Relaxed point defects in TlGa3Mo3O11 (P63mc)

Each is one defect in a periodic cell, named by the atoms that it adds and removes. Nearby atoms may have rearranged, and its site needn't be the most stable one. Unless it was free, the lattice is the bulk crystal's, which may come from another functional.

O in place of one Mo atom (Ga18Mo17O67Tl6, charge +1, atomic moments summing to 0.9 μB), loosely relaxed in r2SCAN:
108
Lattice="8.5414 4.9314 0 0 9.8628 0 0 0 14.3571" pbc="T T T"
O 0.519 1.97 0.41
O 0.021 6.614 0.963
O 5.68 6.563 0.967
O 4.323 8.953 1.021
O 3.033 11.365 1.015
O 1.381 4.348 1.101
O 7.133 9.05 1.12
O 1.364 9.117 1.115
O 5.727 11.514 1.082
O 4.247 4.131 1.164
O 2.852 6.604 1.168
O 7.116 13.938 1.188
O 8.228 6.61 1.554
Ga 5.69 9.89 2.199
Ga 2.852 4.943 2.272
Ga 8.518 14.689 2.333
O 5.693 8.384 3.53
O 4.415 10.574 3.535
O 2.83 3.45 3.552
O 1.593 5.681 3.598
O 4.129 5.657 3.593
Tl 2.849 8.216 3.61
O 0.016 8.348 3.628
O 1.267 10.566 3.597
O 6.955 10.595 3.558
Ga 2.837 11.491 3.612
Tl 5.675 13.134 3.593
Tl 0.011 3.289 3.666
O 7.234 5.597 3.653
Ga 5.699 6.573 3.712
Ga 8.537 11.467 3.706
Ga 5.683 9.855 4.926
Ga 2.863 4.929 4.963
Ga 0 9.844 4.997
O 5.686 6.578 5.701
O 2.862 11.5 5.676
O 8.54 11.499 5.7
O 0.002 1.643 6.072
O 1.43 4.109 6.066
O 4.283 4.105 6.089
O 2.85 6.585 6.095
O 1.433 9.028 6.1
O 4.263 9.031 6.074
O 7.114 9.038 6.064
O 5.695 11.507 6.077
O 7.107 13.958 6.109
Mo 1.574 2.383 7.107
Mo -0.001 5.089 7.124
Mo 5.693 5.108 7.142
Mo 1.269 7.302 7.142
Mo 4.425 7.31 7.139
Mo 6.975 7.317 7.123
Mo 2.856 10.039 7.128
Mo 4.125 12.235 7.127
Mo 7.268 12.229 7.138
O 0.007 3.281 8.141
O 1.43 0.839 8.335
O 2.84 3.28 8.334
O 1.412 5.737 8.347
O 4.278 5.76 8.35
O 7.124 5.771 8.345
O 2.851 8.219 8.289
O 5.71 8.214 8.346
O 4.27 10.686 8.338
O 7.13 10.666 8.344
O 5.694 13.147 8.289
O 8.539 13.135 8.346
Ga 0.012 0.031 9.426
Ga 2.827 4.918 9.437
Ga 5.719 9.851 9.453
Ga 2.861 8.235 10.371
Ga 5.689 13.145 10.388
O 4.145 4.214 10.702
O 7.246 4.193 10.687
O 2.86 6.433 10.71
O 1.275 9.094 10.684
O 4.421 9.13 10.72
O 5.7 11.348 10.716
Tl 2.857 1.657 10.806
O 1.582 4.207 10.792
O 8.531 6.407 10.799
Tl 0.006 6.582 10.826
Tl 5.696 6.593 10.815
O 6.976 9.135 10.782
Ga 0.011 3.296 11.006
Ga 2.868 4.985 12.095
Ga 5.719 9.892 12.14
Ga 8.46 14.736 12.071
O 3.027 8.288 12.947
O 8.482 8.353 12.935
O 5.713 13.09 12.896
O 1.512 10.493 13.022
O 2.989 3.366 13.191
O 1.477 5.845 13.236
O 0.012 8.217 13.242
O 4.281 10.706 13.236
O 7.13 5.712 13.285
O 4.305 5.795 13.26
O 5.8 8.187 13.25
O 7.175 10.704 13.268
Mo 4.248 2.625 14.206
Mo 2.666 9.921 14.173
Mo 5.71 4.711 14.323
Mo 0.101 4.759 14.343
Mo 4.166 7.448 14.319
Mo 1.612 7.522 14.304
Mo 7.286 7.468 14.317
Mo 7.001 12.401 14.305

Ga in place of one O atom (Ga19Mo18O65Tl6, charge +1), loosely relaxed in r2SCAN:
108
Lattice="8.5414 4.9314 0 0 9.8628 0 0 0 14.3571" pbc="T T T"
Mo 8.539 9.78 0.103
O 5.658 6.567 1.148
O 7.068 9.048 1.142
O 2.866 11.503 1.109
O 1.459 4.113 1.152
O 4.258 4.128 1.181
O 7.097 4.149 1.19
O 2.851 6.619 1.192
O 8.54 6.621 1.212
O 1.427 9.088 1.186
O 4.265 9.069 1.184
O 5.674 11.547 1.197
O 8.536 11.65 1.181
Ga 2.829 4.94 2.277
Ga 8.538 4.959 2.289
Ga 5.694 9.88 2.277
Ga 5.68 6.583 3.273
Ga 8.531 11.537 3.269
Ga 2.843 1.651 3.465
O 1.272 0.744 3.59
O 2.845 3.468 3.581
O 1.551 5.691 3.553
O 4.113 5.681 3.56
O 7.244 5.682 3.566
O 5.69 8.39 3.557
O 4.419 10.607 3.582
O 6.978 10.614 3.555
O 8.534 13.338 3.573
Tl 5.691 3.305 3.677
Tl 2.838 8.221 3.676
Tl 8.524 8.233 3.661
Ga 2.84 4.95 4.94
Ga 5.689 9.864 4.941
Ga 8.524 14.78 4.949
O 5.658 6.565 5.693
O 2.862 11.497 5.677
O 8.533 11.521 5.709
O 8.53 6.569 6.048
O 1.415 4.116 6.061
O 4.252 4.112 6.09
O 2.842 6.573 6.092
O 1.41 9.026 6.088
O 4.267 9.039 6.087
O 7.104 9.046 6.064
O 5.679 11.5 6.093
O 7.106 13.957 6.085
Mo 1.585 2.362 7.071
Mo 4.112 2.392 7.127
Mo 5.685 5.099 7.127
Mo 1.272 7.302 7.141
Mo 4.411 7.318 7.134
Mo 6.932 7.293 7.078
Mo 2.83 10.025 7.118
Mo 8.53 10.059 7.099
Mo 7.248 12.232 7.139
O 8.534 8.206 8.144
O 5.675 3.283 8.19
O 2.842 8.221 8.192
O 1.411 0.822 8.323
O 7.114 5.752 8.324
O 2.805 3.278 8.36
O 1.407 5.724 8.367
O 4.279 5.76 8.363
O 5.718 8.216 8.362
O 4.233 10.697 8.355
O 7.111 10.654 8.367
O 8.531 13.126 8.363
Ga 2.893 4.95 9.419
Ga 5.613 9.89 9.409
Ga 8.532 14.736 9.424
Ga 8.533 8.052 9.943
O 8.529 6.383 10.664
O 4.035 4.139 10.78
O 2.782 6.346 10.779
Tl 5.714 6.547 10.842
O 1.278 9.101 10.77
O 4.488 9.072 10.775
O 5.737 11.276 10.776
Tl 2.809 11.482 10.838
Tl 8.534 11.554 10.789
O 7.246 14.031 10.771
O 1.333 4.034 10.915
Ga 2.865 8.193 10.873
O 7.193 8.96 10.926
Ga 5.661 13.123 10.878
Ga 2.894 4.972 12.219
Ga 5.636 9.895 12.211
Ga 8.53 14.765 12.153
Ga 8.533 8.692 12.323
O 5.668 3.303 12.883
O 2.862 8.236 12.882
O 1.422 0.823 13.242
O 7.105 5.752 13.245
O 2.84 3.289 13.252
O 1.475 5.836 13.301
O 4.295 5.789 13.275
O 5.687 8.216 13.253
O 4.237 10.718 13.267
O 7.053 10.765 13.301
O 8.535 13.165 13.279
Mo 1.261 2.521 14.306
Mo 4.405 2.574 14.343
Mo 5.688 4.776 14.34
Mo 7.272 7.45 14.317
Mo 1.575 7.516 14.331
Mo 4.123 7.516 14.342
Mo 2.845 9.714 14.336
Mo 6.954 12.443 14.328

Ga in place of one O atom (Ga19Mo18O65Tl6, charge +3), loosely relaxed in r2SCAN:
108
Lattice="8.5414 4.9314 0 0 9.8628 0 0 0 14.3571" pbc="T T T"
Mo 1.282 2.543 0.017
Mo 7.254 7.475 0.019
Mo 8.539 9.696 0.019
O 2.834 1.643 1.061
O 0.002 6.561 1.061
O 5.69 6.576 1.1
O 1.42 4.105 1.218
O 4.282 4.115 1.169
O 2.859 6.581 1.173
O 8.538 6.57 1.211
O 1.406 9.023 1.159
O 7.111 9.04 1.21
O 4.246 9.055 1.165
O 5.671 11.501 1.158
O 7.117 13.942 1.162
Ga 2.849 4.93 2.279
Ga 5.669 9.871 2.27
Ga 8.535 14.769 2.27
Ga 5.683 6.572 3.352
O 7.248 5.649 3.54
O 4.115 5.661 3.542
O 5.672 8.387 3.541
Ga 8.532 11.49 3.543
Ga 2.825 1.646 3.554
Tl 5.683 3.294 3.62
O 2.849 3.459 3.58
O 1.57 5.667 3.577
Tl 2.842 8.208 3.62
Tl 8.529 8.213 3.576
O 1.277 10.565 3.562
O 4.397 10.601 3.565
O 6.943 10.615 3.56
O 8.535 13.304 3.565
Ga 2.86 4.939 4.928
Ga 0.003 9.814 4.909
Ga 5.653 9.891 4.908
O 5.604 6.522 5.603
O 2.841 1.651 5.677
O 0.002 6.57 5.673
O 0.001 1.625 5.955
O 1.405 4.101 6.041
O 7.101 9.053 5.956
O 4.26 4.108 6.076
O 2.839 6.571 6.069
O 1.417 9.015 6.074
O 4.253 9.052 6.055
O 5.668 11.519 6.068
O 7.115 13.952 6.051
Mo 6.978 7.317 6.871
Mo 1.546 2.384 7.061
Mo 4.102 2.397 7.116
Mo 5.707 5.099 7.076
Mo 1.278 7.285 7.114
Mo 4.421 7.324 7.073
Mo 2.83 10.027 7.101
Mo 8.529 10.014 7.059
Mo 7.25 12.232 7.096
O 5.695 3.292 8.147
O 2.853 8.217 8.146
O 2.818 3.286 8.336
O 1.409 5.729 8.333
O 4.299 5.77 8.295
O 7.122 5.777 8.261
O 5.721 8.209 8.266
O 1.408 10.662 8.287
O 4.24 10.695 8.342
O 7.089 10.682 8.286
O 8.534 13.121 8.34
Ga 7.944 7.892 9.017
Ga 2.924 4.975 9.416
Ga 0.031 9.817 9.405
Ga 5.668 9.917 9.407
O 0.034 1.784 10.358
O 7.261 9.013 10.376
Tl 2.904 1.69 10.746
O 4.204 4.225 10.749
O 2.913 6.457 10.747
Tl 0.07 6.594 10.744
O 1.702 4.273 10.815
O 7.323 4.298 10.788
O 4.534 9.126 10.786
O 1.304 9.245 10.793
O 5.805 11.302 10.795
Tl 5.658 6.551 10.88
Ga 2.883 8.275 10.876
Ga 5.765 13.151 10.883
Ga 0.224 3.405 11.236
Ga 2.924 4.975 12.171
Ga 0.016 9.732 12.244
Ga 5.593 9.937 12.242
O 2.849 8.224 12.869
O 5.702 13.146 12.878
O 8.524 8.205 12.98
O 1.394 0.84 13.252
O 2.831 3.293 13.279
O 1.423 5.734 13.283
O 4.315 5.779 13.262
O 7.144 5.76 13.266
O 5.714 8.233 13.265
O 7.121 10.646 13.252
O 4.202 10.717 13.264
O 8.54 13.068 13.263
Mo 4.396 2.568 14.325
Mo 5.709 4.755 14.325
Mo 1.587 7.457 14.322
Mo 4.118 7.5 14.32
Mo 2.818 9.683 14.326
Mo 6.959 12.385 14.327

Ga in place of one O atom (Ga19Mo18O65Tl6, charge +5), loosely relaxed in r2SCAN:
108
Lattice="8.5414 4.9314 0 0 9.8628 0 0 0 14.3571" pbc="T T T"
O 2.796 1.675 0.942
O 5.693 6.653 0.973
O 8.475 11.468 0.97
O 4.225 4.116 1.139
O 7.084 4.134 1.13
O 1.422 4.151 1.133
O 2.808 6.594 1.131
O 8.505 6.553 1.131
O 1.394 9.079 1.138
O 5.62 11.564 1.149
O 4.184 9.078 1.152
Ga 8.513 4.941 2.28
Ga 2.824 4.951 2.278
Ga 7.439 8.855 2.254
Ga 5.28 10.104 2.252
O 5.802 8.401 3.373
O 7.013 10.501 3.37
O 1.247 0.791 3.601
Tl 5.697 3.365 3.649
O 2.785 3.455 3.6
O 4.12 5.649 3.57
O 1.557 5.662 3.589
O 7.264 5.683 3.589
O 0.015 8.401 3.571
Ga 5.678 6.569 3.702
Tl 2.782 8.176 3.651
O 4.398 10.612 3.733
Ga 8.538 11.523 3.702
Ga 2.838 1.649 3.784
Tl 0.32 3.101 4.136
Ga 2.876 4.955 4.991
Ga 5.713 9.85 5.016
Ga 8.535 14.757 4.992
O 2.846 1.643 5.726
O 5.698 6.599 5.674
O 8.523 11.491 5.673
O 0.028 1.679 6.042
O 1.406 4.067 6.042
O 7.153 9.02 6.024
O 4.29 4.094 6.069
O 2.854 6.586 6.062
O 1.446 9.031 6.069
O 4.28 9.018 6.057
O 5.718 11.508 6.057
O 7.111 13.96 6.06
Mo 5.699 5.096 7.115
Mo 1.283 7.31 7.116
Mo 4.422 7.306 7.124
Mo 6.958 7.306 7.143
Mo 2.872 10.016 7.14
Mo 8.54 10.047 7.142
Mo 4.15 12.23 7.14
Mo 7.272 12.243 7.123
Mo 1.614 2.356 7.186
O 2.856 8.204 8.215
O 5.712 13.15 8.212
O 0.008 3.284 8.292
O 2.878 3.277 8.347
O 1.434 5.745 8.316
O 7.131 5.747 8.315
O 4.288 5.75 8.33
O 0.011 8.206 8.33
O 5.699 8.21 8.335
O 1.448 10.664 8.347
O 4.293 10.672 8.345
O 7.128 10.685 8.335
Ga 2.865 4.933 9.411
Ga 0.007 9.847 9.41
Ga 5.7 9.86 9.455
Ga 0.009 3.283 10.369
O 0.015 1.478 10.703
O 1.576 4.179 10.705
O 4.148 4.177 10.713
O 2.863 6.386 10.735
Tl 0.013 6.556 10.713
Tl 5.72 6.575 10.716
Ga 2.875 8.201 10.677
O 1.304 9.113 10.712
O 6.988 9.115 10.721
Ga 5.724 13.137 10.68
O 7.291 14.053 10.733
Tl 2.847 1.643 10.789
O 4.44 9.114 10.777
O 5.716 11.325 10.777
Ga 2.927 4.895 12.031
Ga 0.073 9.813 12.03
Ga 5.71 9.854 12.112
O 5.653 3.315 12.865
O 2.805 8.243 12.866
O 8.371 8.316 12.918
O 1.387 0.869 13.229
O 2.788 3.298 13.231
O 1.462 5.714 13.165
O 7.169 5.74 13.159
O 4.282 5.792 13.23
O 8.515 13.123 13.228
O 5.719 8.261 13.348
O 7.095 10.644 13.344
O 4.249 10.698 13.259
Mo 0.15 4.92 14.161
Mo 7.204 7.271 14.162
Mo 1.234 2.576 14.308
Mo 4.359 2.575 14.254
Mo 5.627 4.762 14.303
Mo 1.538 7.543 14.303
Mo 4.074 7.497 14.297
Mo 2.797 9.733 14.254
Mo 6.935 12.45 14.295

Ga in place of one O atom (Ga19Mo18O65Tl6, charge -1), loosely relaxed in r2SCAN:
108
Lattice="8.5414 4.9314 0 0 9.8628 0 0 0 14.3571" pbc="T T T"
Ga 5.961 9.709 0.143
O 5.713 6.613 1.002
O 2.886 11.484 0.99
O 8.517 11.473 1.004
O 0.077 1.64 1.243
O 1.464 4.044 1.244
O 4.315 4.14 1.199
O 7.119 4.128 1.197
O 2.83 6.566 1.193
O 1.421 8.987 1.195
O 4.26 9.015 1.211
O 5.709 11.53 1.214
Ga 2.855 4.914 2.243
Ga 0.019 9.865 2.243
Ga 5.658 9.884 2.492
Tl 0.01 3.281 3.459
Tl 5.695 3.325 3.588
O 2.874 3.465 3.6
O 1.573 5.664 3.584
O 4.116 5.674 3.584
O 7.27 5.67 3.585
Tl 2.815 8.198 3.589
O 1.283 10.574 3.598
O 8.536 13.324 3.583
Ga 2.824 1.658 3.671
Ga 0.006 6.58 3.661
Ga 5.693 6.566 3.662
O 5.695 8.388 3.661
O 4.403 10.608 3.675
O 6.971 10.599 3.661
Ga 2.841 4.937 4.952
Ga 8.534 4.935 4.952
Ga 5.697 9.861 5.073
O 2.831 1.653 5.685
O 0.005 6.585 5.683
O 5.688 6.566 5.683
O 1.418 4.114 6.064
O 4.263 4.115 6.073
O 7.114 4.113 6.068
O 2.845 6.577 6.069
O 8.535 6.577 6.066
O 1.416 9.047 6.073
O 4.255 9.037 6.085
O 7.121 9.04 6.089
O 5.69 11.521 6.087
Mo 1.557 2.389 7.114
Mo 4.108 2.393 7.122
Mo 0.009 5.107 7.118
Mo 5.689 5.098 7.123
Mo 1.276 7.318 7.124
Mo 4.409 7.301 7.12
Mo 6.971 7.302 7.119
Mo 2.828 10.04 7.121
Mo 7.27 12.257 7.12
O 5.688 3.29 8.175
O 2.843 8.222 8.175
O 8.535 8.222 8.161
O 1.419 0.836 8.349
O 2.832 3.286 8.349
O 1.419 5.761 8.348
O 4.273 5.751 8.348
O 7.109 5.753 8.347
O 0.002 8.22 8.348
O 5.69 8.205 8.337
O 4.255 10.693 8.332
O 7.129 10.695 8.337
Ga 5.691 9.865 9.34
Ga 2.837 4.933 9.432
Ga 8.535 4.939 9.432
O 0.005 1.477 10.749
O 4.116 4.195 10.738
O 7.268 4.2 10.736
O 2.843 6.4 10.737
O 1.272 9.131 10.738
O 4.394 9.14 10.675
O 6.963 9.13 10.691
O 5.67 11.351 10.674
Tl 2.822 1.659 10.752
Ga 5.696 3.3 10.842
O 1.57 4.19 10.751
Tl 0.015 6.579 10.788
Tl 5.702 6.561 10.791
Ga 2.838 8.212 10.842
Ga 8.537 8.222 10.901
Ga 5.662 9.881 11.931
Ga 2.85 4.922 12.13
Ga 0.008 9.865 12.13
O 5.702 3.321 12.839
O 2.821 8.196 12.84
O 0 3.289 12.866
O 2.878 3.277 13.226
O 1.471 5.737 13.233
O 7.152 5.725 13.225
O 4.275 5.752 13.217
O 0.003 8.216 13.217
O 5.642 8.259 13.188
O 1.448 10.662 13.225
O 7.058 10.711 13.187
O 4.474 10.567 13.375
Mo 1.316 2.529 14.292
Mo 4.43 2.616 14.307
Mo 5.73 4.806 14.278
Mo 1.546 7.43 14.277
Mo 4.072 7.432 14.29
Mo 2.796 9.653 14.306
Mo 6.985 12.483 14.29
Mo 0.019 4.703 14.354
Mo 7.327 7.494 14.355

Ga in place of one O atom (Ga19Mo18O65Tl6, charge +2, atomic moments summing to 0.9 μB), loosely relaxed in r2SCAN:
108
Lattice="8.5414 4.9314 0 0 9.8628 0 0 0 14.3571" pbc="T T T"
Mo 8.539 9.769 0.102
O 5.674 6.569 1.137
O 2.85 11.504 1.076
O -0.001 1.676 1.188
O 1.435 4.101 1.187
O 4.259 4.121 1.174
O 7.105 4.135 1.176
O 2.844 6.602 1.182
O 7.092 9.04 1.181
O 1.422 9.075 1.172
O 4.26 9.064 1.176
O 5.675 11.531 1.182
O 8.535 11.61 1.173
Ga 0 0.024 2.291
Ga 2.836 4.933 2.293
Ga 5.683 9.875 2.292
Ga 5.684 6.583 3.338
Ga 8.532 11.529 3.342
Ga 2.841 1.653 3.548
O 1.272 0.742 3.588
O 2.852 3.47 3.592
O 1.559 5.689 3.564
O 4.115 5.679 3.565
O 7.25 5.678 3.563
O 5.683 8.393 3.567
O 4.417 10.608 3.587
O 6.969 10.615 3.564
O 8.536 13.337 3.57
Tl 5.692 3.304 3.673
Tl 2.839 8.22 3.674
Tl 8.524 8.231 3.662
Ga 8.525 14.78 4.95
Ga 2.845 4.955 4.951
Ga 5.686 9.872 4.95
O 5.658 6.568 5.687
O 2.865 11.5 5.677
O 8.533 11.535 5.704
O 8.531 6.573 6.042
O 1.415 4.121 6.055
O 4.256 4.119 6.097
O 2.844 6.581 6.097
O 1.412 9.033 6.092
O 4.265 9.047 6.094
O 7.105 9.052 6.057
O 5.678 11.51 6.099
O 7.106 13.964 6.087
Mo 1.584 2.37 7.064
Mo 4.114 2.4 7.131
Mo 5.69 5.104 7.129
Mo 1.273 7.312 7.144
Mo 4.412 7.326 7.134
Mo 6.934 7.3 7.069
Mo 2.829 10.03 7.124
Mo 8.53 10.068 7.089
Mo 7.248 12.243 7.141
O 8.535 8.217 8.118
O 5.675 3.29 8.205
O 2.843 8.227 8.205
O 1.409 0.838 8.328
O 7.119 5.768 8.328
O 2.8 3.286 8.359
O 1.405 5.728 8.365
O 4.288 5.771 8.365
O 5.723 8.223 8.359
O 4.228 10.706 8.361
O 7.115 10.659 8.365
O 8.532 13.136 8.367
Ga 2.903 4.96 9.402
Ga 5.609 9.897 9.396
Ga 8.532 14.753 9.428
Ga 8.533 8.06 9.899
O 8.529 6.424 10.697
O 4.03 4.139 10.777
O 7.245 4.187 10.774
O 2.772 6.345 10.776
Tl 5.704 6.545 10.82
Ga 2.861 8.197 10.849
O 1.276 9.119 10.773
O 4.49 9.071 10.774
O 5.746 11.275 10.775
Tl 2.818 11.479 10.811
Tl 8.533 11.563 10.76
O 1.318 4.026 10.928
O 7.203 8.951 10.931
Ga 5.662 13.126 10.851
Ga 2.892 4.975 12.205
Ga 5.632 9.897 12.199
Ga 8.528 14.759 12.155
Ga 8.529 8.618 12.271
O 5.673 3.296 12.879
O 2.856 8.223 12.878
O 1.419 0.838 13.24
O 7.105 5.768 13.249
O 2.825 3.293 13.261
O 1.425 5.794 13.287
O 4.293 5.783 13.274
O 5.7 8.219 13.267
O 4.237 10.713 13.264
O 7.102 10.725 13.283
O 8.534 13.151 13.279
Mo 1.278 2.529 14.313
Mo 4.409 2.567 14.336
Mo 5.69 4.767 14.336
Mo 1.571 7.507 14.331
Mo 4.116 7.504 14.341
Mo 7.253 7.459 14.328
Mo 2.84 9.704 14.326
Mo 6.956 12.435 14.33

Ga in place of one O atom (Ga19Mo18O65Tl6, charge +4, atomic moments summing to 0.9 μB), loosely relaxed in r2SCAN:
108
Lattice="8.5414 4.9314 0 0 9.8628 0 0 0 14.3571" pbc="T T T"
O 2.812 1.664 0.957
O 5.692 6.619 0.965
O 8.503 11.488 0.965
O 1.406 4.135 1.144
O 4.233 4.123 1.14
O 7.086 4.132 1.14
O 2.812 6.592 1.14
O 8.509 6.576 1.143
O 1.392 9.067 1.139
O 4.188 9.066 1.156
O 5.631 11.564 1.155
Ga 5.277 10.103 2.239
Ga 2.821 4.945 2.258
Ga 8.517 4.946 2.259
Ga 7.445 8.854 2.279
O 5.803 8.401 3.379
O 7.015 10.501 3.379
O 1.247 0.789 3.598
Tl 5.699 3.365 3.631
O 2.787 3.456 3.598
O 4.118 5.648 3.566
O 1.56 5.66 3.585
O 7.267 5.681 3.584
Tl 2.782 8.174 3.632
O 0.015 8.403 3.566
Ga 0.002 6.595 3.678
Ga 5.678 6.563 3.678
O 4.398 10.611 3.726
Ga 2.838 1.649 3.753
Tl 0.321 3.1 4.139
Ga 2.877 4.955 4.982
Ga 5.718 9.849 5.004
Ga 8.536 14.756 4.982
O 2.843 1.646 5.715
O 5.702 6.599 5.666
O 8.526 11.488 5.666
O 0.028 1.676 6.041
O 1.409 4.069 6.041
O 4.284 9.018 6.046
O 7.155 9.019 6.024
O 5.72 11.505 6.045
O 4.289 4.096 6.06
O 2.856 6.584 6.054
O 1.445 9.031 6.06
O 7.114 13.96 6.052
Mo 0.001 5.115 7.143
Mo 5.7 5.096 7.109
Mo 1.283 7.309 7.11
Mo 4.423 7.306 7.117
Mo 6.959 7.304 7.143
Mo 2.872 10.015 7.129
Mo 4.151 12.231 7.129
Mo 7.273 12.242 7.116
Mo 1.614 2.356 7.185
O 2.856 8.205 8.187
O 5.711 13.15 8.185
O 0.008 3.283 8.285
O 2.883 3.279 8.342
O 1.439 5.748 8.312
O 7.131 5.742 8.31
O 4.289 5.75 8.325
O 0.011 8.206 8.324
O 5.699 8.212 8.331
O 1.45 10.658 8.342
O 4.296 10.67 8.333
O 7.127 10.685 8.331
Ga 2.871 4.938 9.422
Ga 0.006 9.839 9.421
Ga 5.696 9.862 9.457
Ga 0.008 3.284 10.411
O 0.01 1.474 10.691
O 1.577 4.186 10.692
O 4.138 4.192 10.734
O 2.851 6.394 10.739
Tl 0.01 6.561 10.739
Tl 5.715 6.575 10.741
O 1.287 9.114 10.732
O 6.983 9.119 10.726
O 7.277 14.06 10.739
Tl 2.839 1.648 10.787
Ga 2.862 8.209 10.756
O 4.435 9.116 10.771
O 5.711 11.328 10.772
Ga 5.71 13.144 10.762
Ga 2.875 4.907 12.059
Ga 0.037 9.85 12.057
Ga 5.693 9.864 12.117
O 5.67 3.311 12.861
O 2.816 8.229 12.86
O 8.478 8.257 12.857
O 1.395 0.853 13.229
O 2.806 3.298 13.232
O 1.433 5.715 13.199
O 4.273 5.79 13.226
O 7.156 5.765 13.196
O 8.511 13.132 13.225
O 5.717 8.282 13.346
O 7.075 10.637 13.343
O 4.252 10.696 13.255
Mo 0.075 4.853 14.197
Mo 7.225 7.368 14.196
Mo 1.24 2.572 14.299
Mo 4.366 2.578 14.257
Mo 5.644 4.766 14.295
Mo 1.542 7.524 14.294
Mo 4.081 7.483 14.294
Mo 2.797 9.724 14.256
Mo 6.95 12.451 14.294

Ga in place of one Tl atom (Ga19Mo18O66Tl5, charge +2), loosely relaxed in r2SCAN:
108
Lattice="8.5414 4.9314 0 0 9.8628 0 0 0 14.3571" pbc="T T T"
O 2.849 1.654 0.984
O 0.01 6.57 0.986
O 5.729 6.594 0.955
O 1.406 4.1 1.134
O 4.262 4.121 1.155
O 7.126 4.133 1.172
O 2.855 6.563 1.155
O 1.449 9.026 1.179
O 4.296 9.035 1.17
O 5.694 11.536 1.177
O 8.516 6.677 1.278
O 7.194 8.966 1.28
Ga 0.043 9.782 2.248
Ga 5.645 9.941 2.247
Ga 2.775 4.889 2.254
Ga 7.582 7.661 2.682
O 7.285 5.959 3.486
O 5.962 8.27 3.488
O 1.223 0.732 3.577
Tl 5.637 3.269 3.642
O 2.79 3.426 3.566
O 4.031 5.594 3.592
O 1.527 5.655 3.565
Tl 2.784 8.173 3.642
O 4.391 10.506 3.609
O 6.937 10.561 3.576
O 8.454 13.344 3.61
Ga 2.809 1.624 3.698
Ga 8.503 11.484 3.697
Ga 5.517 6.487 3.838
Ga 2.755 4.876 4.97
Ga 0.053 9.867 5.012
Ga 5.722 9.908 5.011
O 2.842 1.641 5.683
O 5.679 6.57 5.702
O 8.535 11.505 5.682
O 7.108 4.137 6.044
O 4.287 9.022 6.046
O 1.389 4.092 6.091
O 4.257 4.11 6.073
O 2.841 6.565 6.067
O 8.53 6.572 6.076
O 1.461 9.024 6.057
O 7.108 9.036 6.081
O 5.696 11.55 6.053
Mo 1.563 2.374 7.122
Mo 4.114 2.388 7.129
Mo 5.687 5.099 7.139
Mo 1.281 7.299 7.128
Mo 4.409 7.309 7.137
Mo 6.968 7.311 7.134
Mo 2.863 10.033 7.128
Mo 8.532 10.033 7.125
Mo 7.269 12.259 7.123
O 5.692 3.295 8.183
O 2.852 8.216 8.184
O 8.531 8.214 8.207
O 2.842 3.274 8.346
O 1.411 5.756 8.346
O 0.007 8.227 8.33
O 1.439 10.674 8.335
O 4.283 10.686 8.332
O 7.117 10.705 8.336
O 4.27 5.753 8.358
O 7.11 5.752 8.352
O 5.689 8.211 8.353
Ga 2.847 4.931 9.432
Ga 0.01 9.864 9.435
Ga 5.702 9.87 9.436
O 0.018 1.47 10.747
Tl 2.856 1.652 10.741
Ga 0.013 3.292 10.75
O 1.586 4.205 10.739
Tl 0.015 6.578 10.74
Tl 5.704 6.578 10.729
O 6.98 9.144 10.748
Ga 5.707 3.297 10.827
O 4.133 4.2 10.755
O 2.855 6.408 10.756
Ga 2.864 8.222 10.827
O 1.287 9.124 10.758
O 4.43 9.139 10.76
O 5.697 11.345 10.759
O 7.281 14.063 10.76
Ga 2.865 4.941 12.104
Ga 0.027 9.849 12.108
Ga 5.696 9.893 12.109
O 0.035 3.307 12.815
O 5.704 3.297 12.877
O 2.86 8.219 12.877
O 2.844 3.295 13.236
O 1.431 5.743 13.242
O 4.304 5.77 13.237
O 5.726 8.262 13.249
O 1.405 0.814 13.298
O 7.174 5.756 13.255
O 0.009 8.211 13.259
O 4.269 10.694 13.263
O 7.102 10.669 13.301
Mo 7.249 7.474 14.172
Mo 1.307 2.557 14.26
Mo 4.421 2.562 14.301
Mo 0.02 4.781 14.263
Mo 5.69 4.766 14.309
Mo 1.582 7.479 14.302
Mo 4.128 7.475 14.306
Mo 2.868 9.696 14.31
Mo 6.987 12.43 14.306
